Relaxed structures: Fm-3m Pt(111) on P63/mmc Ti(10-10)

10 cells of Pt(111) on 5 of Ti(10-10), with [21-3] along [2-423]; the film is strained by +2.3% and −1.0% in the plane and −0.7% along its normal. The learned potential PET-MAD placed the film on the substrate, for up to three pairs of terminations. DFT then relaxed up to 6 Å on each side of the interface, with the rest of the substrate held and the rest of the film rigid, and the same atoms of each slab alone.

The interface (Pt60Ti50), relaxed in r2SCAN+rVV10:
110
Lattice="-5.86 4.6375 0 -2.93 -9.275 0 0 0 38.4" pbc="T T F"
Ti -5.872 -5.793 7.215
Ti -2.942 -5.793 7.215
Ti -5.872 -1.156 7.215
Ti -2.942 -1.156 7.215
Ti -5.872 3.482 7.215
Ti -7.335 -3.477 8.016
Ti -4.405 -3.477 8.016
Ti -1.475 -3.477 8.016
Ti -4.405 1.16 8.016
Ti -1.475 1.16 8.016
Ti -4.401 -5.793 9.603
Ti -7.331 -1.156 9.603
Ti -4.401 -1.156 9.603
Ti -1.471 -1.156 9.603
Ti -4.401 3.482 9.603
Ti -2.934 -8.111 10.42
Ti -5.864 -3.474 10.42
Ti -2.934 -3.474 10.42
Ti -5.864 1.164 10.42
Ti -2.934 1.164 10.42
Ti -5.86 -5.797 12.109
Ti -2.93 -5.797 12.109
Ti -5.86 -1.159 12.109
Ti -2.93 -1.159 12.109
Ti -5.86 3.478 12.109
Ti -7.325 -3.478 12.955
Ti -4.395 -3.478 12.955
Ti -1.465 -3.478 12.955
Ti -4.395 1.159 12.955
Ti -1.465 1.159 12.955
Ti -7.328 -5.791 14.638
Ti -4.397 -5.778 14.606
Ti -1.458 -1.168 14.62
Ti -7.312 -1.15 14.677
Ti -4.406 -1.153 14.695
Ti -2.925 -3.466 15.44
Ti -2.953 -8.11 15.483
Ti -5.869 -3.467 15.481
Ti -5.836 1.157 15.491
Ti -2.89 1.171 15.463
Ti -5.864 -5.814 17.053
Ti -2.991 -5.8 17.05
Ti -2.888 -1.12 17.079
Ti -5.874 3.478 17.093
Ti -5.901 -1.156 17.301
Ti -1.534 -3.51 17.887
Ti -4.365 -3.444 17.875
Ti -7.238 -3.543 17.979
Ti -4.484 1.173 17.998
Ti -4.319 -8.066 18.148
Pt -1.976 -5.948 19.342
Pt -4.628 -5.574 19.297
Pt -1.361 -1.331 19.306
Pt -4.064 -0.982 19.309
Pt -4.397 3.302 19.274
Pt -5.773 -2.835 19.919
Pt -2.755 -8.497 20.038
Pt -2.997 -3.413 20.043
Pt -6.085 0.626 19.987
Pt -2.856 1.28 20.049
Pt -5.037 3.634 22.041
Pt -5.347 -6.509 22.147
Pt -1.258 -2.781 22.141
Pt -3.911 -1.864 22.089
Pt -6.516 -1.008 22.143
Pt -1.81 -0.066 22.108
Pt -3.301 -4.751 22.221
Pt -4.492 0.88 22.203
Pt -2.716 -7.399 22.29
Pt -5.947 -3.834 22.262
Pt -3.162 -9.07 24.429
Pt -1.681 -4.397 24.44
Pt -2.292 -1.622 24.406
Pt -4.907 -0.705 24.431
Pt -2.861 1.146 24.43
Pt -5.518 2.096 24.424
Pt -3.773 -6.248 24.469
Pt -6.406 -5.355 24.456
Pt -4.326 -3.464 24.451
Pt -6.967 -2.542 24.467
Pt -4.22 -7.852 26.67
Pt -2.169 -5.997 26.67
Pt -4.806 -5.07 26.67
Pt -7.443 -4.142 26.67
Pt -2.755 -3.215 26.67
Pt -5.392 -2.287 26.67
Pt -0.704 -1.36 26.67
Pt -3.341 -0.432 26.67
Pt -5.978 0.495 26.67
Pt -3.927 2.35 26.67
Pt -2.644 -7.544 28.899
Pt -5.281 -6.616 28.899
Pt -3.23 -4.761 28.899
Pt -5.867 -3.834 28.899
Pt -1.179 -2.906 28.899
Pt -3.816 -1.979 28.899
Pt -6.453 -1.051 28.899
Pt -1.765 -0.124 28.899
Pt -4.402 0.804 28.899
Pt -4.988 3.586 28.899
Pt -3.121 -9.087 31.168
Pt -3.707 -6.305 31.168
Pt -6.344 -5.377 31.168
Pt -1.656 -4.45 31.168
Pt -4.293 -3.522 31.168
Pt -6.93 -2.595 31.168
Pt -2.242 -1.667 31.168
Pt -4.879 -0.74 31.168
Pt -2.828 1.115 31.168
Pt -5.465 2.043 31.168

The strained slab of Fm-3m Pt(111) alone (Pt60), relaxed in r2SCAN+rVV10:
60
Lattice="-5.86 4.6375 0 -2.93 -9.275 0 0 0 25.6" pbc="T T F"
Pt -4.262 -7.754 7.225
Pt -2.211 -5.899 7.225
Pt -4.848 -4.971 7.225
Pt -7.485 -4.044 7.225
Pt -2.797 -3.116 7.226
Pt -5.434 -2.189 7.225
Pt -0.746 -1.261 7.225
Pt -3.383 -0.334 7.225
Pt -6.02 0.594 7.225
Pt -3.969 2.449 7.225
Pt -2.669 -7.453 9.479
Pt -5.306 -6.525 9.479
Pt -3.254 -4.67 9.479
Pt -5.891 -3.743 9.479
Pt -1.204 -2.815 9.479
Pt -3.841 -1.888 9.479
Pt -6.478 -0.96 9.479
Pt -1.79 -0.033 9.479
Pt -4.427 0.895 9.479
Pt -5.013 3.678 9.479
Pt -3.147 -9.016 11.698
Pt -3.733 -6.234 11.698
Pt -6.37 -5.306 11.698
Pt -1.682 -4.378 11.698
Pt -4.319 -3.451 11.698
Pt -6.956 -2.523 11.698
Pt -2.268 -1.596 11.698
Pt -4.904 -0.669 11.698
Pt -2.854 1.187 11.698
Pt -5.491 2.114 11.698
Pt -4.206 -7.794 13.914
Pt -2.155 -5.939 13.914
Pt -4.792 -5.012 13.914
Pt -7.429 -4.084 13.914
Pt -2.741 -3.157 13.914
Pt -5.378 -2.229 13.914
Pt -0.69 -1.302 13.914
Pt -3.327 -0.374 13.914
Pt -5.964 0.553 13.914
Pt -3.913 2.408 13.914
Pt -2.629 -7.486 16.143
Pt -5.266 -6.558 16.143
Pt -3.215 -4.703 16.143
Pt -5.852 -3.776 16.143
Pt -1.164 -2.848 16.143
Pt -3.801 -1.921 16.143
Pt -6.438 -0.993 16.143
Pt -1.75 -0.066 16.143
Pt -4.387 0.862 16.143
Pt -4.973 3.644 16.143
Pt -3.107 -9.029 18.413
Pt -3.693 -6.247 18.413
Pt -6.33 -5.319 18.413
Pt -1.642 -4.392 18.413
Pt -4.279 -3.464 18.413
Pt -6.916 -2.537 18.413
Pt -2.228 -1.609 18.413
Pt -4.865 -0.682 18.413
Pt -2.814 1.173 18.413
Pt -5.451 2.101 18.413
